Relaxed crystal structures

Be8SiC5 (I-4m2), relaxed in r2SCAN:
{"group": "I-4m2", "cell": {"a": 3.044, "c": 21.851}, "sites": [["Si", "2a", 0, 0, 0], ["Be", "4e", 0, 0, 0.1054], ["Be", "4e", 0, 0, 0.2019], ["Be", "4e", 0, 0, 0.3009], ["Be", "4e", 0, 0, 0.4031], ["C", "4f", 0, 0.5, 0.0528], ["C", "4f", 0, 0.5, 0.8489], ["C", "2c", 0, 0.5, 0.25]]}

Be8SiC5 (P-4m2), relaxed in r2SCAN:
{"group": "P-4m2", "cell": {"a": 3.052, "c": 21.749}, "sites": [["Si", "2g", 0, 0.5, 0.0501], ["Be", "2g", 0, 0.5, 0.1559], ["Be", "2g", 0, 0.5, 0.2527], ["Be", "2g", 0, 0.5, 0.3513], ["Be", "2g", 0, 0.5, 0.4504], ["Be", "2g", 0, 0.5, 0.5498], ["Be", "2g", 0, 0.5, 0.6493], ["Be", "2g", 0, 0.5, 0.7495], ["Be", "2g", 0, 0.5, 0.8523], ["C", "1a", 0, 0, 0], ["C", "2f", 0.5, 0.5, 0.1033], ["C", "2e", 0, 0, 0.202], ["C", "2f", 0.5, 0.5, 0.3013], ["C", "2e", 0, 0, 0.4007], ["C", "1c", 0.5, 0.5, 0.5]]}

Sc2Be3SiC4 (P-3m1), relaxed in r2SCAN:
{"group": "P-3m1", "cell": {"a": 6.355, "c": 5.384}, "sites": [["Sc", "1a", 0, 0, 0], ["Sc", "3e", 0.5, 0, 0], ["Si", "2d", "1/3", "2/3", 0.618], ["Be", "6i", 0.8376, 0.1624, 0.6312], ["C", "2d", "1/3", "2/3", 0.2725], ["C", "6i", 0.832, 0.168, 0.2723]]}

Be4SiP4 (P-43m), relaxed in r2SCAN:
{"group": "P-43m", "cell": {"a": 5.088}, "sites": [["Si", "1a", 0, 0, 0], ["Be", "1b", 0.5, 0.5, 0.5], ["Be", "3c", 0, 0.5, 0.5], ["P", "4e", 0.254, 0.254, 0.254]]}

Be4SiP4 (P-42m), relaxed in SCAN:
{"group": "P-42m", "cell": {"a": 5.048, "c": 5.164}, "sites": [["Si", "1a", 0, 0, 0], ["Be", "1c", 0, 0, 0.5], ["Be", "1d", 0.5, 0.5, 0], ["Be", "2f", 0.5, 0, 0.5], ["P", "4n", 0.2551, 0.2551, 0.2567]]}

Be13Si2P6 (I-43m), relaxed in r2SCAN:
{"group": "I-43m", "cell": {"a": 10.276}, "sites": [["Be", "2a", 0, 0, 0], ["Be", "6b", 0, 0.5, 0.5], ["Be", "8c", 0.2546, 0.2546, 0.2546], ["Be", "12e", 0.2546, 0, 0], ["Be", "24g", 0.2551, 0.2551, -0.0063], ["Si", "8c", 0.1279, 0.1279, 0.1279], ["P", "24g", 0.3751, 0.3751, 0.1242]]}

Be23Si3P14 (Pm), relaxed in r2SCAN:
{"group": "Pm", "cell": {"a": 7.239, "b": 7.23, "c": 10.315, "beta": 89.81}, "sites": [["Si", "1a", 0.238, 0, 0.122], ["Si", "2c", 0.2761, 0.2702, 1.0164], ["Be", "1a", 0.7773, 0, 0.1303], ["Be", "2c", 0.5223, 0.2612, 0.6428], ["Be", "1b", 0.7745, 0.5, 0.4036], ["Be", "1b", 0.2955, 0.5, 0.3981], ["Be", "2c", 0.0251, 0.2533, 0.8859], ["Be", "1a", 0.285, 0, 0.4008], ["Be", "1a", 0.7374, 0, 0.4007], ["Be", "2c", 0.5374, 0.2356, 0.9022], ["Be", "1b", 0.7994, 0.5, 0.1372], ["Be", "1b", 0.2846, 0.5, 0.1586], ["Be", "2c", 0.0192, 0.2503, 0.6329], ["Be", "1a", 0.2837, 0, 0.6495], ["Be", "1a", 0.7847, 0, 0.6513], ["Be", "2c", 0.5308, 0.2654, 0.143], ["Be", "1b", 0.7568, 0.5, 0.8835], ["Be", "1b", 0.2369, 0.5, 0.8677], ["Be", "2c", 0.02, 0.2511, 0.3907], ["P", "1a", 1.01, 0, 0.2764], ["P", "1a", 0.0365, 0, 0.7653], ["P", "1a", 0.5118, 0, 0.2496], ["P", "1a", 0.5347, 0, 0.7632], ["P", "1b", 0.0289, 0.5, 0.2782], ["P", "1b", -0.0079, 0.5, 0.7551], ["P", "1b", 0.5453, 0.5, 0.2717], ["P", "1b", 0.5008, 0.5, 0.7728], ["P", "2c", 0.7888, 0.2532, 0.0158], ["P", "2c", 0.2735, 0.2488, 0.5166], ["P", "2c", 0.7658, 0.244, 0.5165]]}

Be15Si2P10 (Imm2), relaxed in r2SCAN:
{"group": "Imm2", "cell": {"a": 3.572, "b": 3.602, "c": 57.239}, "sites": [["Si", "2a", 0, 0, 0], ["Si", "2b", 0, 0.5, 0.0259], ["Be", "2a", 0, 0, 0.0531], ["Be", "2a", 0, 0, 0.5499], ["Be", "2a", 0, 0, 0.5963], ["Be", "2a", 0, 0, 0.1396], ["Be", "2a", 0, 0, 0.6426], ["Be", "2a", 0, 0, 0.1861], ["Be", "2a", 0, 0, 0.2309], ["Be", "2a", 0, 0, 0.7308], ["Be", "2a", 0, 0, 0.2759], ["Be", "2a", 0, 0, 0.322], ["Be", "2a", 0, 0, 0.8192], ["Be", "2a", 0, 0, 0.8655], ["Be", "2a", 0, 0, 0.4088], ["Be", "2a", 0, 0, 0.9117], ["Be", "2a", 0, 0, 0.4555], ["P", "2b", 0, 0.5, 0.5736], ["P", "2b", 0, 0.5, 0.1185], ["P", "2b", 0, 0.5, 0.6634], ["P", "2b", 0, 0.5, 0.2084], ["P", "2b", 0, 0.5, 0.7531], ["P", "2b", 0, 0.5, 0.2981], ["P", "2b", 0, 0.5, 0.8429], ["P", "2b", 0, 0.5, 0.3878], ["P", "2b", 0, 0.5, 0.9325], ["P", "2b", 0, 0.5, 0.4758]]}

Be3P2 (P42/nmc), relaxed in r2SCAN:
{"group": "P4_2/nmc", "origin": 1, "cell": {"a": 3.582, "c": 10.274}, "sites": [["Be", "2b", 0, 0, 0.5], ["Be", "4c", 0, 0, 0.242], ["P", "4d", 0, 0.5, 0.125]]}

Be26Si3P16 (C222), relaxed in r2SCAN:
{"group": "C222", "cell": {"a": 5.089, "b": 46.238, "c": 5.113}, "sites": [["Si", "2a", 0, 0, 0], ["Si", "4k", 0.25, 0.25, 0.2499], ["Be", "2d", 0, 0, 0.5], ["Be", "2c", 0.5, 0, 0.5], ["Be", "4g", 0, 0.5548, 0], ["Be", "4h", 0, 0.0544, 0.5], ["Be", "4g", 0, 0.108, 0], ["Be", "4h", 0, 0.6084, 0.5], ["Be", "4g", 0, 0.612, 0], ["Be", "4h", 0, 0.1118, 0.5], ["Be", "4g", 0, 0.1654, 0], ["Be", "4h", 0, 0.6653, 0.5], ["Be", "4g", 0, 0.2211, 0], ["Be", "4h", 0, 0.7212, 0.5], ["Be", "4g", 0, 0.7197, 0], ["Be", "4h", 0, 0.2197, 0.5], ["P", "8l", 0.2542, 0.0281, 0.2563], ["P", "8l", 0.2518, 0.0825, 0.7496], ["P", "8l", 0.2491, 0.1377, 0.2497], ["P", "8l", 0.2502, 0.1931, 0.7499]]}

Be37Si5P26 (C222), relaxed in SCAN:
{"group": "C222", "cell": {"a": 5.122, "b": 35.627, "c": 10.173}, "sites": [["Si", "2d", 0, 0, 0.5], ["Si", "4g", 0, 0.5705, 0], ["Si", "4k", 0.25, 0.25, 0.874], ["Be", "2a", 0, 0, 0], ["Be", "4j", 0, 0.5, 0.2525], ["Be", "4g", 0, 0.0704, 0], ["Be", "8l", 0.0037, 0.0708, 0.2483], ["Be", "4h", 0, 0.0747, 0.5], ["Be", "4h", 0, 0.5712, 0.5], ["Be", "4g", 0, 0.141, 0], ["Be", "8l", 0.4998, 0.1421, 0.2478], ["Be", "4h", 0, 0.1433, 0.5], ["Be", "4h", 0, 0.6427, 0.5], ["Be", "4g", 0, 0.2123, 0], ["Be", "4g", 0, 0.7104, 0], ["Be", "8l", 0.0118, 0.2131, 0.2554], ["Be", "8l", 0.4891, 0.2142, 0.2523], ["Be", "4h", 0, 0.7141, 0.5], ["P", "8l", 0.2457, 0.0346, 0.1281], ["P", "8l", 0.7505, 0.0369, 0.3733], ["P", "8l", 0.7559, 0.1068, 0.1267], ["P", "8l", 0.25, 0.1077, 0.3751], ["P", "8l", 0.2473, 0.1773, 0.1266], ["P", "8l", 0.7418, 0.1782, 0.3729], ["P", "4k", 0.25, 0.25, 0.3784]]}

Be37Si5P26 (C222), relaxed in r2SCAN:
{"group": "C222", "cell": {"a": 5.128, "b": 35.686, "c": 10.19}, "sites": [["Si", "2d", 0, 0, 0.5], ["Si", "4g", 0, 0.5706, 0], ["Si", "4k", 0.25, 0.25, 0.874], ["Be", "2a", 0, 0, 0], ["Be", "4j", 0, 0.5, 0.2525], ["Be", "4g", 0, 0.0705, 0], ["Be", "8l", 0.0036, 0.0709, 0.2482], ["Be", "4h", 0, 0.0747, 0.5], ["Be", "4h", 0, 0.5713, 0.5], ["Be", "4g", 0, 0.141, 0], ["Be", "8l", 0.4996, 0.1422, 0.2481], ["Be", "4h", 0, 0.1432, 0.5], ["Be", "4h", 0, 0.6428, 0.5], ["Be", "4g", 0, 0.2124, 0], ["Be", "4g", 0, 0.7106, 0], ["Be", "8l", 0.0114, 0.2132, 0.2551], ["Be", "8l", 0.4888, 0.2142, 0.2522], ["Be", "4h", 0, 0.714, 0.5], ["P", "8l", 0.2455, 0.0347, 0.1281], ["P", "8l", 0.7504, 0.037, 0.3731], ["P", "8l", 0.7558, 0.1069, 0.1268], ["P", "8l", 0.25, 0.1077, 0.3752], ["P", "8l", 0.2473, 0.1774, 0.1266], ["P", "8l", 0.742, 0.1782, 0.373], ["P", "4k", 0.25, 0.25, 0.3782]]}
